Relaxed structures from a DFT study of cyclo[CH2CH2CH2CH2CH2] adsorbed on Ir(111)

They can include metastable forms and reference structures, such as a clean host or a free molecule. Learned potentials proposed many of the starting structures, and made any amorphous part.

A slab (C5H10Ir96), relaxed in rev-vdW-DF2 with the first 64 atoms held:
111
Lattice="10.9144 0 0 -5.4572 9.4522 0 0 0 30" pbc="T T F"
Ir 1.364 0.788 6
Ir 4.093 0.788 6
Ir 6.822 0.788 6
Ir 9.55 0.788 6
Ir 0 3.151 6
Ir 2.729 3.151 6
Ir 5.457 3.151 6
Ir 8.186 3.151 6
Ir -1.364 5.514 6
Ir 1.364 5.514 6
Ir 4.093 5.514 6
Ir 6.822 5.514 6
Ir -2.729 7.877 6
Ir 0 7.877 6
Ir 2.729 7.877 6
Ir 5.457 7.877 6
Ir 0 0 8.228
Ir 2.729 0 8.228
Ir 5.457 0 8.228
Ir 8.186 0 8.228
Ir -1.364 2.363 8.228
Ir 1.364 2.363 8.228
Ir 4.093 2.363 8.228
Ir 6.822 2.363 8.228
Ir -2.729 4.726 8.228
Ir 0 4.726 8.228
Ir 2.729 4.726 8.228
Ir 5.457 4.726 8.228
Ir -4.093 7.089 8.228
Ir -1.364 7.089 8.228
Ir 1.364 7.089 8.228
Ir 4.093 7.089 8.228
Ir 0 1.575 10.456
Ir 2.729 1.575 10.456
Ir 5.457 1.575 10.456
Ir 8.186 1.575 10.456
Ir -1.364 3.938 10.456
Ir 1.364 3.938 10.456
Ir 4.093 3.938 10.456
Ir 6.822 3.938 10.456
Ir -2.729 6.301 10.456
Ir 0 6.301 10.456
Ir 2.729 6.301 10.456
Ir 5.457 6.301 10.456
Ir -4.093 8.665 10.456
Ir -1.364 8.665 10.456
Ir 1.364 8.665 10.456
Ir 4.093 8.665 10.456
Ir 1.364 0.788 12.684
Ir 4.093 0.788 12.684
Ir 6.822 0.788 12.684
Ir 9.55 0.788 12.684
Ir 0 3.151 12.684
Ir 2.729 3.151 12.684
Ir 5.457 3.151 12.684
Ir 8.186 3.151 12.684
Ir -1.364 5.514 12.684
Ir 1.364 5.514 12.684
Ir 4.093 5.514 12.684
Ir 6.822 5.514 12.684
Ir -2.729 7.877 12.684
Ir 0 7.877 12.684
Ir 2.729 7.877 12.684
Ir 5.457 7.877 12.684
Ir -1.359 2.361 14.906
Ir 1.367 2.362 14.91
Ir 4.096 2.361 14.902
Ir 6.825 2.36 14.901
Ir -2.724 4.724 14.903
Ir 0.005 4.723 14.909
Ir 2.732 4.724 14.903
Ir 5.461 4.724 14.899
Ir -4.089 7.087 14.901
Ir -1.361 7.088 14.901
Ir 1.368 7.087 14.901
Ir 4.098 7.086 14.898
Ir -2.725 9.45 14.901
Ir -5.452 9.45 14.902
Ir 0.004 9.45 14.903
Ir 2.733 9.45 14.901
Ir 0.008 1.559 17.091
Ir 2.747 1.563 17.084
Ir 5.469 1.568 17.085
Ir 8.188 1.562 17.081
Ir -1.361 3.932 17.093
Ir 1.385 3.936 17.098
Ir 4.114 3.931 17.081
Ir 6.83 3.931 17.082
Ir -2.717 6.297 17.085
Ir 0.012 6.302 17.084
Ir 2.744 6.302 17.08
Ir 5.47 6.295 17.084
Ir -4.079 8.655 17.085
Ir -1.352 8.657 17.085
Ir 1.376 8.656 17.085
Ir 4.103 8.655 17.082
H 1.56 4.036 19.229
H -1.321 3.702 19.344
H -0.186 1.715 19.363
H 2.027 1.854 20.237
H -0.094 5.553 20.212
C -0.156 2.171 20.391
C -0.922 3.509 20.38
C 1.442 3.976 20.356
C 1.302 2.508 20.748
C 0.102 4.6 20.733
H 2.328 4.488 20.759
H -0.604 1.412 21.049
H -1.812 3.514 21.026
H 1.469 2.401 21.834
H 0.085 4.809 21.817

A slab (C5H10Ir96), relaxed in rev-vdW-DF2 with the first 64 atoms held:
111
Lattice="10.9144 0 0 -5.4572 9.4522 0 0 0 30" pbc="T T F"
Ir 1.364 0.788 6
Ir 4.093 0.788 6
Ir 6.822 0.788 6
Ir 9.55 0.788 6
Ir 0 3.151 6
Ir 2.729 3.151 6
Ir 5.457 3.151 6
Ir 8.186 3.151 6
Ir -1.364 5.514 6
Ir 1.364 5.514 6
Ir 4.093 5.514 6
Ir 6.822 5.514 6
Ir -2.729 7.877 6
Ir 0 7.877 6
Ir 2.729 7.877 6
Ir 5.457 7.877 6
Ir 0 0 8.228
Ir 2.729 0 8.228
Ir 5.457 0 8.228
Ir 8.186 0 8.228
Ir -1.364 2.363 8.228
Ir 1.364 2.363 8.228
Ir 4.093 2.363 8.228
Ir 6.822 2.363 8.228
Ir -2.729 4.726 8.228
Ir 0 4.726 8.228
Ir 2.729 4.726 8.228
Ir 5.457 4.726 8.228
Ir -4.093 7.089 8.228
Ir -1.364 7.089 8.228
Ir 1.364 7.089 8.228
Ir 4.093 7.089 8.228
Ir 0 1.575 10.456
Ir 2.729 1.575 10.456
Ir 5.457 1.575 10.456
Ir 8.186 1.575 10.456
Ir -1.364 3.938 10.456
Ir 1.364 3.938 10.456
Ir 4.093 3.938 10.456
Ir 6.822 3.938 10.456
Ir -2.729 6.301 10.456
Ir 0 6.301 10.456
Ir 2.729 6.301 10.456
Ir 5.457 6.301 10.456
Ir -4.093 8.665 10.456
Ir -1.364 8.665 10.456
Ir 1.364 8.665 10.456
Ir 4.093 8.665 10.456
Ir 1.364 0.788 12.684
Ir 4.093 0.788 12.684
Ir 6.822 0.788 12.684
Ir 9.55 0.788 12.684
Ir 0 3.151 12.684
Ir 2.729 3.151 12.684
Ir 5.457 3.151 12.684
Ir 8.186 3.151 12.684
Ir -1.364 5.514 12.684
Ir 1.364 5.514 12.684
Ir 4.093 5.514 12.684
Ir 6.822 5.514 12.684
Ir -2.729 7.877 12.684
Ir 0 7.877 12.684
Ir 2.729 7.877 12.684
Ir 5.457 7.877 12.684
Ir -1.361 2.361 14.899
Ir 1.369 2.361 14.903
Ir 4.097 2.361 14.901
Ir 6.826 2.36 14.899
Ir -2.725 4.725 14.905
Ir 0.004 4.724 14.902
Ir 2.733 4.723 14.903
Ir 5.461 4.724 14.904
Ir -4.089 7.087 14.911
Ir -1.362 7.087 14.905
Ir 1.368 7.087 14.899
Ir 4.097 7.086 14.903
Ir -5.453 9.45 14.903
Ir -2.725 9.45 14.904
Ir 0.005 9.45 14.899
Ir 2.732 9.45 14.899
Ir 0.011 1.572 17.083
Ir 2.743 1.571 17.086
Ir 5.471 1.568 17.084
Ir 8.198 1.568 17.084
Ir -1.347 3.924 17.082
Ir 1.378 3.93 17.086
Ir 4.104 3.929 17.086
Ir 6.832 3.924 17.083
Ir -2.705 6.288 17.098
Ir 0.021 6.294 17.082
Ir 2.737 6.294 17.083
Ir 5.462 6.291 17.092
Ir -4.081 8.666 17.092
Ir -1.346 8.662 17.084
Ir 1.377 8.658 17.084
Ir 4.097 8.662 17.08
H -2.532 6.187 19.253
H 5.505 6.526 19.344
H -4.266 8.509 19.346
H 6.718 4.683 20.244
H -2.063 8.379 20.247
C -2.655 6.257 20.377
C 5.896 6.731 20.38
C -4.248 8.066 20.382
C 6.915 5.641 20.753
H -1.773 5.747 20.793
C -2.794 7.729 20.754
H 5.002 6.736 21.02
H -4.7 8.836 21.023
H 6.891 5.448 21.839
H -2.64 7.844 21.841

A slab (C5H10Ir96), relaxed in rev-vdW-DF2 with the first 64 atoms held:
111
Lattice="10.9144 0 0 -5.4572 9.4522 0 0 0 30" pbc="T T F"
Ir 1.364 0.788 6
Ir 4.093 0.788 6
Ir 6.822 0.788 6
Ir 9.55 0.788 6
Ir 0 3.151 6
Ir 2.729 3.151 6
Ir 5.457 3.151 6
Ir 8.186 3.151 6
Ir -1.364 5.514 6
Ir 1.364 5.514 6
Ir 4.093 5.514 6
Ir 6.822 5.514 6
Ir -2.729 7.877 6
Ir 0 7.877 6
Ir 2.729 7.877 6
Ir 5.457 7.877 6
Ir 0 0 8.228
Ir 2.729 0 8.228
Ir 5.457 0 8.228
Ir 8.186 0 8.228
Ir -1.364 2.363 8.228
Ir 1.364 2.363 8.228
Ir 4.093 2.363 8.228
Ir 6.822 2.363 8.228
Ir -2.729 4.726 8.228
Ir 0 4.726 8.228
Ir 2.729 4.726 8.228
Ir 5.457 4.726 8.228
Ir -4.093 7.089 8.228
Ir -1.364 7.089 8.228
Ir 1.364 7.089 8.228
Ir 4.093 7.089 8.228
Ir 0 1.575 10.456
Ir 2.729 1.575 10.456
Ir 5.457 1.575 10.456
Ir 8.186 1.575 10.456
Ir -1.364 3.938 10.456
Ir 1.364 3.938 10.456
Ir 4.093 3.938 10.456
Ir 6.822 3.938 10.456
Ir -2.729 6.301 10.456
Ir 0 6.301 10.456
Ir 2.729 6.301 10.456
Ir 5.457 6.301 10.456
Ir -4.093 8.665 10.456
Ir -1.364 8.665 10.456
Ir 1.364 8.665 10.456
Ir 4.093 8.665 10.456
Ir 1.364 0.788 12.684
Ir 4.093 0.788 12.684
Ir 6.822 0.788 12.684
Ir 9.55 0.788 12.684
Ir 0 3.151 12.684
Ir 2.729 3.151 12.684
Ir 5.457 3.151 12.684
Ir 8.186 3.151 12.684
Ir -1.364 5.514 12.684
Ir 1.364 5.514 12.684
Ir 4.093 5.514 12.684
Ir 6.822 5.514 12.684
Ir -2.729 7.877 12.684
Ir 0 7.877 12.684
Ir 2.729 7.877 12.684
Ir 5.457 7.877 12.684
Ir -1.361 2.36 14.901
Ir 1.368 2.362 14.909
Ir 4.095 2.362 14.907
Ir 6.825 2.36 14.901
Ir -2.725 4.724 14.899
Ir 0.004 4.723 14.902
Ir 2.732 4.723 14.909
Ir 5.461 4.724 14.903
Ir -4.089 7.087 14.9
Ir -1.361 7.087 14.899
Ir 1.369 7.087 14.901
Ir 4.098 7.087 14.901
Ir -5.453 9.449 14.901
Ir -2.725 9.45 14.903
Ir 2.733 9.45 14.903
Ir 0.004 9.45 14.901
Ir 0.006 1.563 17.084
Ir 2.746 1.559 17.093
Ir 5.48 1.562 17.082
Ir 8.2 1.567 17.085
Ir -1.36 3.93 17.081
Ir 1.369 3.935 17.098
Ir 4.115 3.932 17.093
Ir 6.839 3.931 17.082
Ir -2.716 6.294 17.083
Ir 0.01 6.301 17.081
Ir 2.742 6.302 17.084
Ir 5.471 6.296 17.085
Ir -4.082 8.655 17.084
Ir -1.349 8.653 17.082
Ir 1.378 8.656 17.085
Ir 4.106 8.657 17.085
H 1.183 4.035 19.241
H 2.918 1.706 19.335
H 4.059 3.692 19.349
H 0.708 1.837 20.216
H 2.841 5.531 20.252
C 2.892 2.147 20.373
C 3.663 3.482 20.382
C 1.3 3.957 20.366
C 1.435 2.482 20.735
H 0.415 4.464 20.779
C 2.642 4.57 20.755
H 3.339 1.374 21.014
H 4.553 3.473 21.027
H 1.27 2.357 21.82
H 2.659 4.757 21.842

A slab (C5H10Ir96), relaxed in rev-vdW-DF2 with the first 64 atoms held:
111
Lattice="10.9144 0 0 -5.4572 9.4522 0 0 0 30" pbc="T T F"
Ir 1.364 0.788 6
Ir 4.093 0.788 6
Ir 6.822 0.788 6
Ir 9.55 0.788 6
Ir 0 3.151 6
Ir 2.729 3.151 6
Ir 5.457 3.151 6
Ir 8.186 3.151 6
Ir -1.364 5.514 6
Ir 1.364 5.514 6
Ir 4.093 5.514 6
Ir 6.822 5.514 6
Ir -2.729 7.877 6
Ir 0 7.877 6
Ir 2.729 7.877 6
Ir 5.457 7.877 6
Ir 0 0 8.228
Ir 2.729 0 8.228
Ir 5.457 0 8.228
Ir 8.186 0 8.228
Ir -1.364 2.363 8.228
Ir 1.364 2.363 8.228
Ir 4.093 2.363 8.228
Ir 6.822 2.363 8.228
Ir -2.729 4.726 8.228
Ir 0 4.726 8.228
Ir 2.729 4.726 8.228
Ir 5.457 4.726 8.228
Ir -4.093 7.089 8.228
Ir -1.364 7.089 8.228
Ir 1.364 7.089 8.228
Ir 4.093 7.089 8.228
Ir 0 1.575 10.456
Ir 2.729 1.575 10.456
Ir 5.457 1.575 10.456
Ir 8.186 1.575 10.456
Ir -1.364 3.938 10.456
Ir 1.364 3.938 10.456
Ir 4.093 3.938 10.456
Ir 6.822 3.938 10.456
Ir -2.729 6.301 10.456
Ir 0 6.301 10.456
Ir 2.729 6.301 10.456
Ir 5.457 6.301 10.456
Ir -4.093 8.665 10.456
Ir -1.364 8.665 10.456
Ir 1.364 8.665 10.456
Ir 4.093 8.665 10.456
Ir 1.364 0.788 12.684
Ir 4.093 0.788 12.684
Ir 6.822 0.788 12.684
Ir 9.55 0.788 12.684
Ir 0 3.151 12.684
Ir 2.729 3.151 12.684
Ir 5.457 3.151 12.684
Ir 8.186 3.151 12.684
Ir -1.364 5.514 12.684
Ir 1.364 5.514 12.684
Ir 4.093 5.514 12.684
Ir 6.822 5.514 12.684
Ir -2.729 7.877 12.684
Ir 0 7.877 12.684
Ir 2.729 7.877 12.684
Ir 5.457 7.877 12.684
Ir -1.361 2.361 14.905
Ir 1.368 2.36 14.902
Ir 4.097 2.361 14.904
Ir 6.825 2.362 14.911
Ir -2.725 4.723 14.904
Ir 0.005 4.723 14.899
Ir 2.732 4.724 14.9
Ir 5.462 4.723 14.904
Ir -4.089 7.087 14.901
Ir -1.359 7.086 14.899
Ir 1.369 7.086 14.899
Ir 4.096 7.087 14.9
Ir -2.725 9.45 14.902
Ir -5.453 9.45 14.903
Ir 0.004 9.45 14.902
Ir 2.732 9.451 14.903
Ir 0.016 1.568 17.086
Ir 2.739 1.567 17.086
Ir 5.462 1.562 17.091
Ir 8.207 1.562 17.092
Ir -1.344 3.933 17.083
Ir 1.377 3.931 17.084
Ir 4.099 3.933 17.084
Ir 6.834 3.944 17.098
Ir -2.712 6.302 17.081
Ir 0.013 6.293 17.084
Ir 2.741 6.294 17.084
Ir 5.467 6.301 17.082
Ir 1.377 8.647 17.079
Ir -4.08 8.658 17.086
Ir -1.353 8.654 17.083
Ir 4.108 8.653 17.083
H 6.843 4.14 19.239
H 7.991 1.487 19.333
H 5.703 1.476 19.357
H -1.929 3.462 20.219
H 4.719 3.453 20.251
C 6.085 1.72 20.387
C 7.627 1.724 20.373
C 6.852 4.005 20.364
C 8.062 3.154 20.736
C 5.65 3.149 20.755
H 6.853 5.026 20.772
H 5.653 0.946 21.037
H 8.078 0.95 21.01
H 5.479 3.231 21.842
H 8.249 3.235 21.821

A slab (C5H10Ir96), relaxed in rev-vdW-DF2 with the first 64 atoms held:
111
Lattice="10.9144 0 0 -5.4572 9.4522 0 0 0 30" pbc="T T F"
Ir 1.364 0.788 6
Ir 4.093 0.788 6
Ir 6.822 0.788 6
Ir 9.55 0.788 6
Ir 0 3.151 6
Ir 2.729 3.151 6
Ir 5.457 3.151 6
Ir 8.186 3.151 6
Ir -1.364 5.514 6
Ir 1.364 5.514 6
Ir 4.093 5.514 6
Ir 6.822 5.514 6
Ir -2.729 7.877 6
Ir 0 7.877 6
Ir 2.729 7.877 6
Ir 5.457 7.877 6
Ir 0 0 8.228
Ir 2.729 0 8.228
Ir 5.457 0 8.228
Ir 8.186 0 8.228
Ir -1.364 2.363 8.228
Ir 1.364 2.363 8.228
Ir 4.093 2.363 8.228
Ir 6.822 2.363 8.228
Ir -2.729 4.726 8.228
Ir 0 4.726 8.228
Ir 2.729 4.726 8.228
Ir 5.457 4.726 8.228
Ir -4.093 7.089 8.228
Ir -1.364 7.089 8.228
Ir 1.364 7.089 8.228
Ir 4.093 7.089 8.228
Ir 0 1.575 10.456
Ir 2.729 1.575 10.456
Ir 5.457 1.575 10.456
Ir 8.186 1.575 10.456
Ir -1.364 3.938 10.456
Ir 1.364 3.938 10.456
Ir 4.093 3.938 10.456
Ir 6.822 3.938 10.456
Ir -2.729 6.301 10.456
Ir 0 6.301 10.456
Ir 2.729 6.301 10.456
Ir 5.457 6.301 10.456
Ir -4.093 8.665 10.456
Ir -1.364 8.665 10.456
Ir 1.364 8.665 10.456
Ir 4.093 8.665 10.456
Ir 1.364 0.788 12.684
Ir 4.093 0.788 12.684
Ir 6.822 0.788 12.684
Ir 9.55 0.788 12.684
Ir 0 3.151 12.684
Ir 2.729 3.151 12.684
Ir 5.457 3.151 12.684
Ir 8.186 3.151 12.684
Ir -1.364 5.514 12.684
Ir 1.364 5.514 12.684
Ir 4.093 5.514 12.684
Ir 6.822 5.514 12.684
Ir -2.729 7.877 12.684
Ir 0 7.877 12.684
Ir 2.729 7.877 12.684
Ir 5.457 7.877 12.684
Ir -1.361 2.36 14.902
Ir 1.369 2.361 14.904
Ir 4.097 2.361 14.912
Ir 6.825 2.361 14.905
Ir -2.724 4.723 14.899
Ir 0.003 4.724 14.9
Ir 2.734 4.723 14.904
Ir 5.46 4.723 14.905
Ir -4.088 7.086 14.899
Ir -1.36 7.086 14.899
Ir 1.368 7.087 14.9
Ir 4.097 7.087 14.902
Ir -5.454 9.45 14.902
Ir -2.724 9.45 14.902
Ir 0.004 9.451 14.903
Ir 2.733 9.45 14.903
Ir 0.01 1.567 17.086
Ir 2.734 1.562 17.092
Ir 5.478 1.562 17.092
Ir 8.202 1.568 17.086
Ir -1.352 3.931 17.084
Ir 1.37 3.933 17.084
Ir 4.105 3.944 17.098
Ir 6.842 3.933 17.084
Ir -2.716 6.293 17.084
Ir 0.012 6.293 17.084
Ir 2.738 6.301 17.082
Ir 5.473 6.302 17.081
Ir -1.352 8.647 17.08
Ir -4.082 8.654 17.083
Ir 1.379 8.653 17.083
Ir 4.106 8.658 17.086
H 4.108 4.139 19.24
H 5.261 1.484 19.344
H 2.972 1.473 19.357
H 1.981 3.451 20.246
H 6.248 3.465 20.228
C 3.349 1.72 20.389
C 4.892 1.725 20.381
C 4.113 4.006 20.366
C 5.323 3.156 20.743
C 2.912 3.148 20.754
H 4.112 5.028 20.773
H 2.915 0.947 21.039
H 5.34 0.954 21.023
H 2.736 3.232 21.84
H 5.507 3.24 21.828
